Relaxed structures from a DFT study of the aqueous equilibrium C4H15N3²⁺ ⇌ C4H14N3⁺ + H⁺; ligand, in any protonation state: diethylenetriamine

They can include metastable forms and fragments. Learned potentials proposed many of the starting structures.

A dissolved species (4 C, 15 H and 3 N atoms, charge +2, singlet), relaxed in B3LYP-D4 in a continuum of water:
22
pbc="F F F"
N 1.768 1.549 0.412
C 0.497 1.68 1.187
C -0.686 1.636 0.228
N -0.675 0.412 -0.57
C -1.267 -0.757 0.074
C -0.932 -2.02 -0.7
N 0.55 -2.204 -0.764
H 2.584 1.407 1.021
H 1.95 2.38 -0.167
H 0.533 2.627 1.741
H 0.475 0.849 1.903
H -0.627 2.494 -0.459
H -1.611 1.757 0.824
H -1.126 0.58 -1.469
H -2.369 -0.689 0.162
H -0.869 -0.844 1.097
H -1.36 -2.91 -0.221
H -1.291 -1.964 -1.737
H 0.994 -1.356 -1.146
H 0.953 -2.367 0.169
H 1.693 0.741 -0.227
H 0.815 -3 -1.359

A dissolved species (4 C, 15 H and 3 N atoms, charge +2, singlet), relaxed in B3LYP-D4 in a continuum of water:
22
pbc="F F F"
N 0.598 -2.168 1.137
C 0.034 -1.199 2.126
C -0.821 -0.172 1.403
N -0.025 0.524 0.398
C -0.784 1.335 -0.547
C 0.101 1.735 -1.716
N 0.629 0.507 -2.384
H 1.043 -1.651 0.363
H -0.135 -2.762 0.725
H 0.888 -0.726 2.631
H -0.548 -1.767 2.862
H -1.263 0.502 2.161
H -1.657 -0.68 0.895
H 0.682 1.102 0.858
H -1.633 0.736 -0.916
H -1.206 2.255 -0.1
H 0.972 2.315 -1.379
H -0.451 2.319 -2.463
H 1.029 -0.124 -1.671
H -0.115 -0.013 -2.868
H 1.301 -2.79 1.558
H 1.36 0.721 -3.075

A dissolved species (4 C, 15 H and 3 N atoms, charge +2, singlet), relaxed in B3LYP-D4 in a continuum of water:
22
pbc="F F F"
N -0.098 -2.048 -1.279
C 0.163 -1.849 0.179
C -0.966 -1.032 0.799
N -1.134 0.272 0.159
C -0.602 1.434 0.867
C 0.89 1.634 0.632
N 1.162 1.759 -0.831
H 0.701 -2.482 -1.759
H -0.921 -2.644 -1.442
H 0.24 -2.841 0.643
H 1.132 -1.341 0.26
H -1.905 -1.6 0.701
H -0.757 -0.936 1.88
H -2.111 0.43 -0.069
H -1.141 2.325 0.51
H -0.758 1.37 1.961
H 1.25 2.548 1.121
H 1.481 0.783 0.995
H 0.717 0.978 -1.337
H 0.772 2.63 -1.218
H -0.284 -1.138 -1.728
H 2.168 1.747 -1.043

A dissolved species (4 C, 15 H and 3 N atoms, charge +2, singlet), relaxed in B3LYP-D4 in a continuum of water:
22
pbc="F F F"
N -1.569 0.478 1.015
C -0.436 -0.069 1.773
C 0.056 -1.387 1.198
N 0.296 -1.366 -0.289
C 1.283 -0.363 -0.845
C 0.641 0.657 -1.767
N -0.157 1.685 -1.042
H -1.963 1.281 1.51
H -2.326 -0.206 0.933
H 0.374 0.678 1.771
H -0.68 -0.269 2.83
H 1.002 -1.681 1.672
H -0.682 -2.186 1.357
H 0.621 -2.307 -0.548
H 1.808 0.109 -0.004
H 2.017 -0.933 -1.426
H -0.025 0.166 -2.49
H 1.434 1.171 -2.325
H -0.855 1.237 -0.347
H -0.683 2.27 -1.702
H -0.609 -1.276 -0.775
H 0.451 2.312 -0.499

A dissolved species with 12 outer waters (4 C, 39 H, 3 N and 12 O atoms, charge +2, singlet), relaxed in B3LYP-D4 in a continuum of water:
58
pbc="F F F"
N 0.774 1.633 0.972
C -0.069 1.435 2.181
C -1.548 1.678 1.911
N -2.133 0.698 0.985
C -2.383 -0.627 1.577
C -2.344 -1.731 0.533
N -0.97 -1.873 -0.017
H 1.768 1.365 1.16
H 0.742 2.626 0.638
H 0.288 2.138 2.944
H 0.113 0.417 2.548
H -1.682 2.679 1.473
H -2.066 1.679 2.888
H -3.024 1.072 0.655
H -3.359 -0.661 2.091
H -1.617 -0.834 2.339
H -2.63 -2.695 0.975
H -3.019 -1.514 -0.307
H -0.632 -0.966 -0.358
H -0.278 -2.204 0.694
H 0.466 1.038 0.195
H -0.914 -2.512 -0.831
O 3.282 0.469 1.377
H 4.187 0.853 1.299
H 3.17 -0.181 0.638
O 2.295 -1.025 3.433
H 2.758 -0.448 2.773
H 3 -1.434 3.957
O 0.895 -0.463 -2.484
H 1.339 -0.023 -3.225
H 0.137 0.125 -2.227
O -0.333 -2.913 -2.618
H 0.24 -3.636 -2.915
H 0.191 -2.081 -2.717
O 1.174 -2.689 1.594
H 1.559 -2.156 2.337
H 1.314 -3.619 1.826
O 5.797 1.613 1.265
H 6.494 1.012 1.573
H 6.076 1.87 0.372
O 0.534 4.285 0.061
H 0.054 4.117 -0.791
H 1.366 4.711 -0.195
O -1.282 0.972 -1.694
H -1.558 0.878 -0.741
H -2.044 0.617 -2.221
O -2.999 -2.72 -3.232
H -2.039 -2.84 -3.034
H -3.462 -3.169 -2.508
O -3.347 -0.009 -3.164
H -4.202 0.181 -2.749
H -3.277 -0.997 -3.172
O -0.807 3.602 -2.211
H -1.031 2.649 -2.044
H -1.66 4.048 -2.325
O 2.622 -1.42 -0.483
H 1.989 -1.069 -1.148
H 2.086 -1.95 0.146

A dissolved species with 12 outer waters (4 C, 39 H, 3 N and 12 O atoms, charge +2, singlet), relaxed in B3LYP-D4 in a continuum of water:
58
pbc="F F F"
N -0.817 1.09 1.094
C -1.943 0.887 2.041
C -3.236 0.7 1.251
N -3.087 -0.376 0.276
C -3.244 -1.729 0.8
C -2.641 -2.759 -0.142
N -1.191 -2.509 -0.346
H 0.108 0.907 1.519
H -0.794 2.053 0.697
H -2.002 1.754 2.711
H -1.71 -0.002 2.642
H -3.463 1.628 0.704
H -4.061 0.532 1.969
H -3.709 -0.227 -0.517
H -4.302 -2 0.982
H -2.73 -1.795 1.771
H -2.759 -3.77 0.27
H -3.124 -2.728 -1.13
H -1.013 -1.606 -0.834
H -0.668 -2.462 0.552
H -0.93 0.437 0.304
H -0.741 -3.242 -0.924
O 2.239 3.019 0.64
H 2.699 3.642 1.253
H 2.123 2.179 1.134
O 0.23 -2.061 -3.88
H 0.371 -2.836 -3.283
H -0.546 -2.289 -4.413
O -0.179 -0.287 -1.825
H -0.099 -0.811 -2.657
H -0.571 0.589 -2.064
O -0.283 3.6 -0.146
H -0.575 4.482 0.128
H 0.667 3.515 0.132
O 3.516 4.851 2.241
H 4.434 4.614 2.445
H 3.1 4.983 3.108
O 0.628 -4.025 -1.988
H 0.804 -4.956 -2.19
H 1.346 -3.734 -1.362
O 3.638 2.043 -1.519
H 3.323 2.472 -2.328
H 3.168 2.504 -0.781
O 2.364 -0.319 -0.874
H 2.86 0.461 -1.222
H 1.446 -0.244 -1.242
O 2.377 -3.011 -0.188
H 1.809 -2.882 0.601
H 2.527 -2.093 -0.506
O -1.202 2.203 -2.341
H -0.895 2.763 -1.59
H -2.169 2.206 -2.276
O 0.61 -2.183 1.881
H 0.996 -1.281 1.956
H 0.539 -2.518 2.787
O 1.904 0.337 1.681
H 2.169 0.058 0.758
H 2.689 0.225 2.239

A dissolved species with 12 outer waters (4 C, 39 H, 3 N and 12 O atoms, charge +2, singlet), relaxed in B3LYP-D4 in a continuum of water:
58
pbc="F F F"
N 0.162 1.779 0.605
C -1.138 1.944 1.307
C -2.321 2.063 0.358
N -2.566 0.848 -0.429
C -3.202 -0.255 0.308
C -2.774 -1.613 -0.224
N -1.347 -1.884 0.102
H 0.943 1.748 1.299
H 0.337 2.526 -0.084
H -1.067 2.855 1.916
H -1.245 1.09 1.99
H -2.139 2.889 -0.347
H -3.201 2.344 0.966
H -3.179 1.101 -1.206
H -4.302 -0.191 0.257
H -2.931 -0.19 1.373
H -3.371 -2.415 0.229
H -2.878 -1.669 -1.316
H -0.727 -1.144 -0.251
H -1.202 -1.936 1.118
H 0.237 0.89 0.083
H -0.998 -2.78 -0.314
O 1.428 -0.552 -0.594
H 2.092 0.127 -0.884
H 1.229 -1.086 -1.394
O 2.187 1.206 2.491
H 2.055 1.425 3.443
H 2.138 0.228 2.416
O 3.067 1.443 -1.429
H 3.434 1.864 -0.615
H 2.314 2.011 -1.71
O 4.086 2.42 0.949
H 3.993 3.377 1.074
H 3.438 2.014 1.576
O -0.883 0.524 -2.639
H -1.365 0.54 -1.767
H -0.426 -0.342 -2.678
O 0.494 -1.975 -2.767
H 1.075 -2.195 -3.51
H 0.318 -2.823 -2.294
O -0.017 -4.058 -1.059
H -0.368 -4.94 -1.252
H 0.72 -4.181 -0.403
O 1.75 -1.559 1.856
H 1.598 -1.21 0.935
H 0.869 -1.611 2.257
O -3.093 0.372 -4.305
H -3.505 -0.478 -4.091
H -2.291 0.409 -3.729
O 1.991 -4.142 0.77
H 1.947 -3.276 1.24
H 1.888 -4.812 1.462
O 0.703 2.714 -2.14
H 0.145 1.946 -2.423
H 0.625 3.372 -2.846
O 1.797 1.961 5.108
H 0.98 1.613 5.498
H 2.497 1.676 5.716
